Relaxed structures: P41212 SiO2(101) on P-3m1 SnS2(0001)

2 cells of SiO2(101) on 7 of SnS2(0001), with [1-1-1] along [5-4-10]; the film is strained by −0.7% and −2.1% in the plane and −0.1% along its normal. The learned potential PET-MAD placed the film on the substrate, for up to three pairs of terminations. DFT then relaxed up to 6 Å on each side of the interface, with the rest of the substrate held and the rest of the film rigid, and the same atoms of each slab alone.

The interface (80 O, 56 S, 40 Si and 28 Sn atoms), relaxed in r2SCAN+rVV10:
204
Lattice="-1.832 9.5192 0 -7.3279 -6.3461 0 0 0 56" pbc="T T F"
S -7.326 -2.113 6.92
S -3.662 -2.113 6.92
S -5.494 1.06 6.92
S -1.83 1.06 6.92
S -7.326 4.234 6.92
S -3.662 4.234 6.92
S -1.83 7.407 6.92
Sn -7.326 -6.343 8.384
Sn -5.494 -3.17 8.384
Sn -7.326 0.003 8.384
Sn -3.662 0.003 8.384
Sn -5.494 3.176 8.384
Sn -1.83 3.176 8.384
Sn -3.662 6.349 8.384
S -7.328 -4.228 9.847
S -5.496 -1.055 9.847
S -1.832 -1.055 9.847
S -7.328 2.118 9.847
S -3.664 2.118 9.847
S -5.496 5.292 9.847
S -1.832 5.292 9.847
S -7.328 -2.115 12.844
S -3.664 -2.115 12.844
S -5.496 1.058 12.844
S -1.832 1.058 12.844
S -7.328 4.231 12.844
S -3.664 4.231 12.844
S -1.832 7.404 12.844
Sn -5.496 -3.173 14.308
Sn -7.328 0 14.308
Sn -3.664 0 14.308
Sn 0 0 14.308
Sn -5.496 3.173 14.308
Sn -1.832 3.173 14.308
Sn -3.664 6.346 14.308
S -7.328 -4.231 15.772
S -5.496 -1.058 15.772
S -1.832 -1.058 15.772
S -7.328 2.115 15.772
S -3.664 2.115 15.772
S -5.496 5.289 15.772
S -1.832 5.289 15.772
S -7.328 -2.115 18.772
S -3.664 -2.115 18.772
S -5.496 1.058 18.772
S -1.832 1.058 18.772
S -7.328 4.231 18.772
S -3.664 4.231 18.772
S -1.832 7.404 18.772
Sn -5.496 -3.173 20.236
Sn -7.328 0 20.236
Sn -3.664 0 20.236
Sn 0 0 20.236
Sn -5.496 3.173 20.236
Sn -1.832 3.173 20.236
Sn -3.664 6.346 20.236
S -7.328 -4.231 21.7
S -5.496 -1.058 21.7
S -1.832 -1.058 21.7
S -7.328 2.115 21.7
S -3.664 2.115 21.7
S -5.496 5.289 21.7
S -1.832 5.289 21.7
S -3.483 4.397 24.445
S -5.535 1.108 24.545
S -7.198 -2.058 24.718
S -1.873 1.03 24.827
S -1.958 7.668 24.975
S -7.291 4.459 25.076
S -3.67 -2.113 25.221
Sn -5.226 3.304 25.641
Sn -7.434 0.142 26.035
Sn -1.854 3.366 26.005
Sn -3.818 0.124 26.155
Sn -0.095 0.123 26.423
Sn -5.598 -2.906 26.595
S -3.825 2.443 27.49
S -7.152 2.347 27.601
S -7.649 -4.081 27.683
S -5.605 -0.64 27.72
S -1.41 5.246 27.691
Sn -3.909 5.998 27.656
S -1.802 -0.88 28.343
S -6.476 5.496 28.717
O -7.171 1.952 29.172
O -3.603 5.514 29.587
O -1.811 3.562 30.324
O -5.184 0.63 30.397
Si -1.858 -0.51 30.497
Si -6.164 1.899 30.487
Si -5.439 -3.51 30.635
Si -2.555 4.971 30.635
O -5.269 3.21 30.7
O -1.878 1.056 30.827
O -5.691 -1.93 30.861
O -1.326 6 30.91
O -6.877 -4.186 30.954
O -3.264 -1.096 31.024
Si -1.127 2.425 31.23
Si -4.799 -0.66 31.284
O -2.503 8.315 31.323
O -7.234 1.742 31.684
O -6.16 5.459 31.694
Si -8.652 0.978 31.81
Si -5.038 4.297 31.891
O -3.506 4.801 31.964
O -5.097 -0.26 32.821
O -1.395 2.843 32.78
O -5.254 3.529 33.294
O -1.501 6.828 33.325
Si -4.616 -0.489 34.339
Si -0.952 2.68 34.322
O -7.531 -5.089 34.367
O -3.867 -1.911 34.365
O -7.258 -2.491 34.764
O -3.594 0.682 34.764
Si -5.77 3.634 34.803
Si -2.107 6.807 34.803
O -7.235 2.97 34.877
O -3.571 6.143 34.877
O -5.931 5.166 35.282
O -2.267 8.339 35.282
O -5.84 -0.426 35.396
O -2.176 2.747 35.396
Si -8.727 3.347 35.356
Si -5.064 6.52 35.356
Si -7.142 -1.275 35.816
O -8.448 -0.332 35.798
Si -3.478 1.898 35.816
O -4.784 2.841 35.798
O -6.929 -5.57 36.852
O -3.265 -2.397 36.852
O -6.958 -1.835 37.316
O -3.294 1.338 37.316
O -7.484 2.258 38.368
Si -8.231 3.685 38.351
O -3.82 5.431 38.368
Si -4.567 6.858 38.351
Si -7.549 -1.716 38.812
Si -3.885 1.457 38.812
O -7.204 4.851 38.773
O -3.54 8.024 38.773
O -5.349 0.793 38.886
O -1.685 3.966 38.886
O -7.71 -0.184 39.291
O -4.046 2.989 39.291
O -3.955 -2.603 39.405
O -0.291 0.57 39.405
Si -6.842 1.17 39.365
Si -3.178 4.343 39.365
Si -5.256 -3.452 39.825
O -6.562 -2.509 39.807
Si -1.593 -0.279 39.825
O -2.899 0.664 39.807
O -6.875 1.772 40.861
O -3.212 4.945 40.861
O -5.073 -4.012 41.325
O -1.409 -0.839 41.325
O -5.598 0.081 42.377
Si -6.346 1.508 42.36
O -1.934 3.255 42.377
Si -2.682 4.681 42.36
Si -5.664 -3.893 42.821
Si -2 -0.72 42.821
O -5.319 2.674 42.782
O -1.655 5.847 42.782
O -7.128 -4.557 42.895
O -3.464 -1.384 42.895
O -5.824 -2.361 43.299
O -2.16 0.812 43.299
Si -4.957 -1.007 43.374
O -7.565 1.566 43.414
Si -1.293 2.166 43.374
O -3.901 4.739 43.414
Si -5.204 3.888 43.833
O -6.509 4.84 43.837
Si -1.54 7.061 43.833
O -2.845 8.013 43.837
O -4.95 -0.401 44.849
O -1.286 2.772 44.849
O -5.044 3.374 45.362
O -1.38 6.547 45.362
Si -4.449 -0.248 46.365
Si -0.785 2.925 46.365
O -7.132 -2.177 46.488
O -3.468 0.996 46.488
O -7.231 -4.833 46.661
O -3.567 -1.66 46.661
Si -5.469 3.558 46.9
Si -1.805 6.731 46.9
Si -8.526 3.29 47.024
Si -4.862 6.463 47.024
O -6.999 2.977 47.103
O -5.757 5.185 47.148
O -3.335 6.15 47.103
O -2.093 8.358 47.148
O -5.687 -0.187 47.348
O -2.023 2.986 47.348
Si -6.815 -1.281 47.877
Si -3.151 1.892 47.877
O -8.164 -0.26 47.952
O -4.5 2.913 47.952
O -6.429 -2.162 49.073
O -2.765 1.011 49.073

The strained slab of P41212 SiO2(101) alone (80 O and 40 Si atoms), relaxed in r2SCAN+rVV10:
120
Lattice="-1.832 9.5192 0 -7.3279 -6.3461 0 0 0 33.6" pbc="T T F"
O -7.132 2.525 7.001
O -3.465 5.712 7.001
O -5.391 0.465 7.929
O -1.741 3.633 7.931
Si -6.206 1.95 8.074
Si -2.545 5.123 8.075
O -5.599 -2.068 8.641
O -1.933 1.099 8.642
O -4.913 2.875 8.557
O -1.246 6.039 8.559
O -6.947 -4.264 8.71
O -3.279 -1.096 8.712
Si -5.523 -3.623 8.761
Si -1.854 -0.456 8.758
Si -4.864 -0.625 8.926
Si -1.205 2.546 8.926
O -6.082 5.179 9.248
O -2.411 8.348 9.241
Si -8.467 0.932 9.537
O -7.065 1.683 9.512
Si -4.807 4.111 9.539
O -3.406 4.864 9.514
O -5.032 -0.262 10.491
O -1.37 2.91 10.491
O -5.086 3.589 11.038
O -1.421 6.763 11.039
O -7.477 -5.072 12.046
O -3.813 -1.9 12.047
Si -4.565 -0.471 12.024
Si -0.901 2.702 12.024
O -7.197 -2.479 12.458
O -3.533 0.694 12.458
Si -5.71 3.646 12.497
Si -2.046 6.819 12.497
O -7.174 2.982 12.571
O -3.51 6.155 12.571
Si -8.667 3.359 13.05
O -5.87 5.178 12.975
Si -5.003 6.532 13.05
O -2.207 8.351 12.975
O -5.779 -0.414 13.09
O -2.115 2.759 13.09
Si -7.081 -1.263 13.51
O -8.387 -0.32 13.492
Si -3.417 1.91 13.51
O -4.723 2.853 13.492
O -6.868 -5.558 14.546
O -3.204 -2.385 14.546
O -6.898 -1.823 15.01
O -3.234 1.35 15.01
Si -8.171 3.697 16.045
Si -4.507 6.871 16.045
O -7.423 2.271 16.061
O -3.759 5.444 16.061
Si -7.489 -1.704 16.506
Si -3.825 1.469 16.506
O -7.144 4.863 16.467
O -3.48 8.036 16.467
O -5.289 0.805 16.58
O -1.625 3.978 16.58
O -7.649 -0.172 16.984
O -3.985 3.001 16.984
O -3.894 -2.591 17.099
O -0.23 0.582 17.099
Si -6.782 1.182 17.059
Si -3.118 4.355 17.059
Si -5.196 -3.44 17.519
O -6.502 -2.497 17.501
Si -1.532 -0.267 17.519
O -2.838 0.676 17.501
O -6.815 1.784 18.555
O -3.151 4.957 18.555
O -5.012 -4 19.019
O -1.348 -0.827 19.019
O -5.538 0.094 20.07
Si -6.285 1.52 20.054
O -1.874 3.267 20.07
Si -2.622 4.694 20.054
Si -5.603 -3.881 20.515
Si -1.939 -0.708 20.515
O -5.258 2.686 20.476
O -1.594 5.859 20.476
O -7.067 -4.545 20.589
O -3.403 -1.372 20.589
O -5.764 -2.349 20.993
O -2.1 0.824 20.993
Si -4.896 -0.995 21.068
O -7.505 1.578 21.108
Si -1.232 2.178 21.068
O -3.841 4.751 21.108
Si -5.143 3.9 21.526
O -6.449 4.852 21.531
Si -1.479 7.073 21.526
O -2.785 8.025 21.531
O -4.889 -0.389 22.543
O -1.226 2.784 22.543
O -4.983 3.386 23.056
O -1.319 6.559 23.056
Si -4.388 -0.236 24.059
Si -0.724 2.937 24.059
O -7.072 -2.165 24.181
O -3.408 1.008 24.181
O -7.171 -4.821 24.355
O -3.507 -1.648 24.355
Si -5.408 3.57 24.593
Si -1.744 6.743 24.593
Si -8.466 3.303 24.718
Si -4.802 6.476 24.718
O -6.938 2.989 24.797
O -5.697 5.197 24.842
O -3.274 6.162 24.797
O -2.033 8.37 24.842
O -5.626 -0.174 25.041
O -1.962 2.999 25.041
Si -6.754 -1.269 25.571
O -8.104 -0.248 25.646
Si -3.091 1.904 25.571
O -4.44 2.925 25.646
O -6.368 -2.15 26.767
O -2.704 1.023 26.767
